Relaxed structures: P63/mmc Mg(10-11) on F-43m TiPtGe(110)

4 cells of Mg(10-11) on 3 of TiPtGe(110), with [01-1-1] along [1-1-2]; the film is strained by +5.0% and −3.9% in the plane and +0.2% along its normal. The learned potential PET-MAD placed the film on the substrate, for up to three pairs of terminations. DFT then relaxed up to 6 Å on each side of the interface, with the rest of the substrate held and the rest of the film rigid, and the same atoms of each slab alone.

The interface (Ge33Mg40Pt33Ti33), relaxed in r2SCAN+rVV10:
139
Lattice="4.1981 5.937 0 -8.3962 5.937 0 0 0 48" pbc="T T F"
Ge -4.197 2.986 7.434
Ge 0.001 2.986 7.434
Ge -4.197 8.923 7.434
Ti -4.196 5.911 7.527
Ti 0.002 5.911 7.527
Ti -4.196 11.848 7.527
Pt -2.098 4.435 7.6
Pt 2.1 4.435 7.6
Pt -2.098 10.372 7.6
Pt -0.002 1.472 9.591
Ti -2.098 2.956 9.556
Ge -6.296 5.959 9.595
Ge -2.098 5.959 9.595
Ge 2.1 5.959 9.595
Pt -4.2 7.409 9.591
Pt -0.002 7.409 9.591
Ti -6.296 8.893 9.556
Ti -2.098 8.893 9.556
Ti 0.001 0.004 11.675
Ge -4.198 2.973 11.675
Ge 0 2.973 11.675
Pt -6.299 4.459 11.66
Pt -2.101 4.459 11.66
Pt 2.098 4.459 11.66
Ti -4.197 5.941 11.675
Ti 0.001 5.941 11.675
Ge -4.198 8.91 11.675
Pt 0 1.484 13.759
Ti -2.099 2.969 13.759
Ti 2.099 2.969 13.759
Ge -6.297 5.937 13.759
Ge -2.099 5.937 13.759
Ge 2.099 5.937 13.759
Pt -4.198 7.421 13.759
Pt 0 7.421 13.759
Ti -2.099 8.905 13.759
Ti 0 0 15.858
Ge -4.198 2.969 15.858
Ge 0 2.969 15.858
Pt -6.297 4.453 15.858
Pt -2.099 4.453 15.858
Pt 2.099 4.453 15.858
Ti -4.198 5.937 15.858
Ti 0 5.937 15.858
Ge -4.198 8.905 15.858
Pt 0 1.484 17.957
Ti -2.099 2.969 17.957
Ti 2.099 2.969 17.957
Ge -6.297 5.937 17.957
Ge -2.099 5.937 17.957
Ge 2.099 5.937 17.957
Pt -4.198 7.421 17.957
Pt 0 7.421 17.957
Ti -2.099 8.905 17.957
Ti 0 0 20.056
Ge -4.198 2.969 20.056
Ge 0 2.969 20.056
Pt -6.297 4.453 20.056
Pt -2.099 4.453 20.056
Pt 2.099 4.453 20.056
Ti -4.198 5.937 20.056
Ti 0 5.937 20.056
Ge -4.198 8.905 20.056
Pt 0 1.484 22.156
Ti -2.099 2.969 22.156
Ti 2.099 2.969 22.156
Ge -6.297 5.937 22.156
Ge -2.099 5.937 22.156
Ge 2.099 5.937 22.156
Pt -4.198 7.421 22.156
Pt 0 7.421 22.156
Ti -2.099 8.905 22.156
Ti 0.001 0.004 24.247
Ge -4.199 2.989 24.237
Ge -0.003 2.98 24.243
Pt 2.099 4.459 24.248
Ti -4.199 5.944 24.246
Ti -0.002 5.935 24.238
Ge -4.193 8.928 24.233
Pt -6.295 4.468 24.27
Pt -2.099 4.46 24.266
Pt -0.004 1.489 26.317
Ti 2.096 2.977 26.345
Ge 2.1 5.976 26.311
Pt -4.189 7.443 26.296
Pt 0 7.427 26.288
Ti -2.102 3.006 26.382
Ge -6.3 5.962 26.374
Ge -2.094 5.967 26.351
Ti -2.093 8.945 26.38
Ti -0.03 0.044 28.44
Ge -0.03 2.981 28.426
Pt 2.094 4.523 28.366
Ti 0.026 5.981 28.411
Ti -4.192 6.065 28.404
Ge -4.164 8.93 28.438
Ge 0.015 8.88 28.392
Pt -6.243 4.549 28.525
Pt -2.14 4.576 28.504
Mg -2.307 2.011 30.178
Mg -1.798 7.867 30.194
Mg 0.681 1.992 30.805
Mg -4.747 7.886 30.841
Mg -4.223 4.569 30.874
Mg -1.119 4.811 30.983
Mg 2.095 4.92 30.963
Mg -3.105 10.767 31.01
Mg 0.224 6.751 32.836
Mg -0.821 0.731 33.05
Mg -2.917 6.6 32.983
Mg -6.057 6.611 33.142
Mg -2.544 3.455 33.303
Mg -1.529 9.379 33.308
Mg 0.596 3.552 33.377
Mg -4.67 9.456 33.392
Mg -7.505 5.319 35.427
Mg -4.356 5.319 35.427
Mg -1.208 5.319 35.427
Mg 1.941 5.319 35.427
Mg -0.897 2.157 35.808
Mg -6.145 8.094 35.808
Mg -2.996 8.094 35.808
Mg 0.152 8.094 35.808
Mg -2.702 4.008 37.859
Mg 0.446 4.008 37.859
Mg -4.801 9.945 37.859
Mg -1.653 9.945 37.859
Mg -7.59 6.792 38.234
Mg -4.442 6.792 38.234
Mg -1.293 6.792 38.234
Mg 1.855 6.792 38.234
Mg -1.076 2.717 40.333
Mg -6.323 8.654 40.333
Mg -3.175 8.654 40.333
Mg -0.026 8.654 40.333
Mg -5.824 5.47 40.636
Mg -2.676 5.47 40.636
Mg 0.473 5.47 40.636
Mg 3.622 5.47 40.636

The strained slab of P63/mmc Mg(10-11) alone (Mg40), relaxed in r2SCAN+rVV10:
40
Lattice="4.1981 5.937 0 -8.3962 5.937 0 0 0 24" pbc="T T F"
Mg -2.606 2.16 6.985
Mg 0.543 2.159 6.985
Mg -4.704 8.097 6.987
Mg -1.555 8.097 6.986
Mg -4.211 4.909 7.3
Mg -1.062 4.909 7.299
Mg 2.086 4.909 7.298
Mg -3.162 10.846 7.299
Mg -0.832 0.829 9.368
Mg -6.079 6.765 9.368
Mg -2.93 6.766 9.368
Mg 0.218 6.765 9.367
Mg -2.546 3.609 9.747
Mg 0.603 3.609 9.747
Mg -4.646 9.547 9.748
Mg -1.497 9.546 9.748
Mg -7.509 5.466 11.814
Mg -4.361 5.466 11.814
Mg -1.212 5.466 11.814
Mg 1.937 5.466 11.814
Mg -0.901 2.304 12.195
Mg -6.149 8.241 12.195
Mg -3 8.241 12.195
Mg 0.148 8.241 12.195
Mg -5.855 4.155 14.245
Mg -2.706 4.155 14.245
Mg 0.442 4.155 14.245
Mg -4.805 10.092 14.245
Mg -7.594 6.939 14.62
Mg -4.446 6.939 14.62
Mg -1.297 6.939 14.62
Mg 1.851 6.939 14.62
Mg -1.08 2.864 16.72
Mg -6.327 8.801 16.72
Mg -3.179 8.801 16.72
Mg -0.03 8.801 16.72
Mg -5.828 5.617 17.022
Mg -2.68 5.617 17.022
Mg 0.469 5.617 17.022
Mg 3.618 5.617 17.022
